Relaxed surfaces of AsPO5 (P212121)

Miller indices refer to the conventional cell with roughly a = 4.5 Å, b = 8.2 Å, c = 8.4 Å. A slab's termination, or an adsorbate's site, needn't be the most stable one. Unless it was free, the lattice is the bulk crystal's, which may come from another functional.

A (010) slab (8 As, 40 O and 8 P atoms), relaxed in r2SCAN:
56
Lattice="4.5483 0 0 0 8.4712 0 0 0 29.6227" pbc="T T F"
O 3.388 3.649 6.226
O 1.189 6.338 6.953
As 2.78 3.484 7.679
O 1.545 2.232 7.853
P 1.74 6.232 8.286
O 3.11 6.965 8.486
O 0.163 0.45 8.701
O 2.104 4.683 8.705
O 3.894 2.881 8.92
P 0.541 1.891 8.998
O 0.837 6.515 9.534
As 4.014 7.63 9.892
O 2.654 0.301 10.137
O 1.078 2.166 10.404
O 3.311 6.363 11.052
O 0.353 8.254 11.302
As 1.755 0.824 11.552
O 3.075 2.053 11.961
P 2.82 6.621 12.489
O 1.557 5.747 12.594
O 2.481 8.114 12.741
O 4.38 3.899 12.801
O 0.829 1.553 12.95
P 4.092 2.396 13.048
O 3.858 6.322 13.572
As 0.593 5.071 13.996
O 1.918 3.915 14.234
O 3.612 2.13 14.493
O 1.338 6.342 15.129
O 4.192 4.556 15.389
As 2.867 3.4 15.626
O 1.584 2.149 16.05
P 1.818 6.075 16.574
O 3.103 6.918 16.672
O 2.105 4.572 16.822
O 0.206 0.357 16.881
O 3.831 2.725 17.029
P 0.546 1.85 17.134
O 0.801 6.418 17.662
As 4.029 7.647 18.071
O 2.627 0.217 18.321
O 1.037 2.108 18.57
O 3.352 6.305 19.219
O 0.38 8.17 19.486
As 1.74 0.841 19.731
O 3.111 1.956 20.089
P 2.816 6.58 20.625
O 1.62 5.59 20.703
O 4.379 3.788 20.917
O 2.438 8.021 20.921
O 0.835 1.506 21.136
P 4.014 2.239 21.336
O 3.819 6.239 21.77
As 0.506 4.987 21.944
O 3.464 2.133 22.67
O 1.114 4.822 23.397

A (001) slab (8 As, 40 O and 8 P atoms), relaxed in r2SCAN:
56
Lattice="4.5483 0 0 0 8.1826 0 0 0 30.1531" pbc="T T F"
O 4.531 5.577 6.214
O 2.452 8.146 6.839
As 3.994 5.46 7.698
O 2.835 4.152 7.979
P 2.74 8.106 8.258
O 1.278 2.473 8.712
O 3.35 6.667 8.741
O 3.768 0.969 8.774
O 0.638 4.968 8.909
P 1.733 3.882 9.05
O 1.49 8.089 9.224
As 0.555 1.241 9.968
O 2.197 4.109 10.49
O 4.247 2.665 10.586
O 1.943 1.489 11.085
O 4.393 0.041 11.169
As 2.875 2.845 11.688
O 3.798 4.251 12.418
P 4.077 0.261 12.665
O 1.552 3.267 12.902
O 3.581 1.7 12.954
O 1.017 5.797 12.975
O 3.04 7.361 12.972
P 0.537 4.354 13.255
O 0.793 0.155 13.538
As 1.763 6.944 14.231
O 0.256 4.12 14.761
O 2.719 5.558 14.758
O 0.445 6.716 15.395
O 2.53 8.154 15.392
As 4.037 5.33 15.922
O 3.067 3.936 16.615
P 2.811 7.92 16.898
O 1.307 2.391 17.199
O 0.765 4.913 17.181
O 3.292 6.477 17.178
O 3.826 0.824 17.251
P 1.803 3.83 17.488
O 1.523 8.022 17.735
As 0.601 1.246 18.465
O 2.118 4.05 18.984
O 4.217 2.602 19.068
O 1.972 1.426 19.567
O 4.471 8.165 19.663
As 2.83 2.85 20.185
O 3.764 4.185 20.929
P 4.007 0.209 21.103
O 2.912 7.306 21.244
O 3.552 1.618 21.441
O 1.494 3.122 21.379
O 1.076 5.607 21.412
P 0.466 4.168 21.895
O 0.56 8.122 22.174
As 1.719 6.814 22.455
O 0.178 4.128 23.314
O 2.257 6.697 23.939

A (012) slab (12 As, 60 O and 12 P atoms), relaxed in r2SCAN:
84
Lattice="4.5483 0 0 0 18.8148 0 0 0 24.579" pbc="T T F"
O 1.038 13.977 6.176
O 4.408 17.848 6.816
O 2.8 16.024 7.02
O 1.663 7.134 7.104
O 4.024 7.593 7.257
As 0.552 1.09 7.367
As 1.605 14.809 7.404
O 3.256 12.003 7.757
P 3.917 16.84 7.781
O 1.873 0.125 8.048
O 1.289 2.762 7.991
P 0.569 7.037 8.165
O 0.435 15.786 8.275
O 0.281 5.581 8.634
O 4.084 1.153 8.816
O 2.281 14.125 8.846
P 2.899 12.645 9.028
O 2.949 3.967 9.235
O 3.435 17.349 9.153
P 1.712 3.069 9.426
O 0.855 7.916 9.419
As 2.784 0.228 9.568
O 1.836 11.85 9.826
O 2.794 6.384 9.909
O 4.125 13.021 9.917
O 2.053 1.772 10.209
As 3.996 5.092 10.203
O 0.632 3.685 10.328
O 1.492 18.107 10.481
O 4.377 10.535 10.638
O 2.831 8.74 10.838
As 1.688 7.314 10.946
O 3.763 0.201 11.115
As 0.598 12.122 11.141
O 0.51 6.031 11.251
P 3.995 9.381 11.597
O 1.344 13.742 11.572
P 0.473 18.288 11.609
O 3.203 4.487 11.774
O 0.601 8.43 11.926
O 0.207 16.823 12.046
O 1.606 11.162 12.241
O 3.88 12.48 12.338
O 2.481 6.819 12.533
O 2.875 15.212 12.653
O 0.929 0.34 12.805
P 2.747 5.354 12.97
O 3.619 9.899 13.007
P 1.721 14.261 12.982
O 2.784 17.611 13.328
As 2.872 11.52 13.438
O 1.489 4.626 13.464
As 3.962 16.328 13.633
O 0.557 14.902 13.741
O 2.103 13.106 13.941
O 3.766 5.535 14.098
O 2.906 1.142 14.251
O 4.327 3.055 14.37
As 1.722 18.55 14.376
O 1.851 10.621 14.662
O 0.52 17.258 14.67
O 4.11 11.792 14.753
As 0.51 4.599 15.011
P 3.986 1.758 15.153
O 3.129 15.726 15.16
O 0.675 0.86 15.344
O 1.16 6.293 15.426
P 0.625 10.997 15.551
O 0.007 9.517 15.733
O 1.81 3.674 15.763
O 2.555 18.061 15.945
O 2.709 7.856 16.304
P 2.843 16.605 16.414
O 4.147 4.702 16.531
O 3.563 2.066 16.588
P 1.642 6.802 16.798
O 0.982 11.639 16.822
As 2.827 3.737 17.211
As 3.879 8.833 17.175
O 1.749 16.048 17.322
O 3.937 16.508 17.475
O 0.526 7.618 17.559
O 2.133 5.794 17.763
O 3.313 9.665 18.403

A (012) slab (12 As, 60 O and 12 P atoms), relaxed in r2SCAN:
84
Lattice="4.5483 0 0 0 18.4276 0 0 0 24.8464" pbc="T T F"
O 0.013 5.321 6.171
O 1.301 1.37 6.717
O 2.917 3.16 6.97
O 4.025 11.837 7.258
As 4.056 4.419 7.376
O 1.664 11.368 7.41
As 0.547 17.799 7.384
P 1.764 2.37 7.706
O 2.394 7.186 7.907
O 4.429 16.155 8.126
O 0.726 3.452 8.181
P 0.572 11.931 8.318
O 4.184 0.469 8.438
O 1.977 17.64 8.415
O 0.866 13.385 8.786
O 3.376 5.005 8.858
O 2.198 1.851 9.09
P 2.749 6.465 9.135
O 2.905 14.8 9.415
As 2.861 0.2 9.586
O 0.271 11.057 9.571
P 4.03 15.833 9.561
O 1.516 6.026 9.988
O 3.803 7.206 9.991
O 2.73 12.403 10.145
O 3.55 17.093 10.325
As 1.698 13.838 10.375
O 0.666 15.362 10.432
O 1.516 0.036 10.834
O 3.789 1.15 10.839
O 1.281 8.478 10.797
O 3.005 10.1 11.07
As 4.004 11.624 11.115
As 0.52 6.878 11.267
O 0.454 13.055 11.36
P 0.499 0.82 11.662
O 4.319 5.251 11.656
P 1.746 9.58 11.776
O 2.493 14.367 11.964
O 0.962 2.227 12.103
O 0.693 10.645 12.07
O 1.825 6.477 12.411
O 4.099 7.795 12.436
O 3.236 12.046 12.744
O 2.967 3.628 12.776
O 0.219 18.333 12.882
P 4.02 4.693 13.071
O 2.045 9.022 13.19
P 2.773 13.452 13.184
O 2.728 1.217 13.486
As 2.794 7.395 13.579
As 1.73 2.649 13.732
O 0.73 4.172 13.776
O 3.555 5.794 14.049
O 1.515 13.123 14.007
O 3.79 14.237 14.012
O 2.941 17.338 14.414
As 3.972 0.435 14.471
O 1.275 15.607 14.521
O 0.456 1.87 14.701
O 1.529 7.066 14.855
O 3.79 8.247 14.858
O 2.545 3.216 15.275
As 0.587 14.072 15.26
P 1.755 16.867 15.285
O 0.631 17.901 15.431
P 0.474 7.808 15.711
O 4.472 12.421 15.756
O 1.102 9.268 15.988
O 3.14 0.888 16.06
O 1.909 13.804 16.408
O 4.252 15.06 16.432
P 2.847 2.342 16.529
O 3 10.821 16.666
O 2.155 16.545 16.721
O 0.119 7.086 16.939
P 4.039 11.903 17.14
O 3.938 2.904 17.436
As 1.782 9.854 17.471
As 2.821 14.901 17.462
O 1.751 2.436 17.588
O 0.643 11.113 17.876
O 3.575 12.903 18.13
O 2.287 8.951 18.675
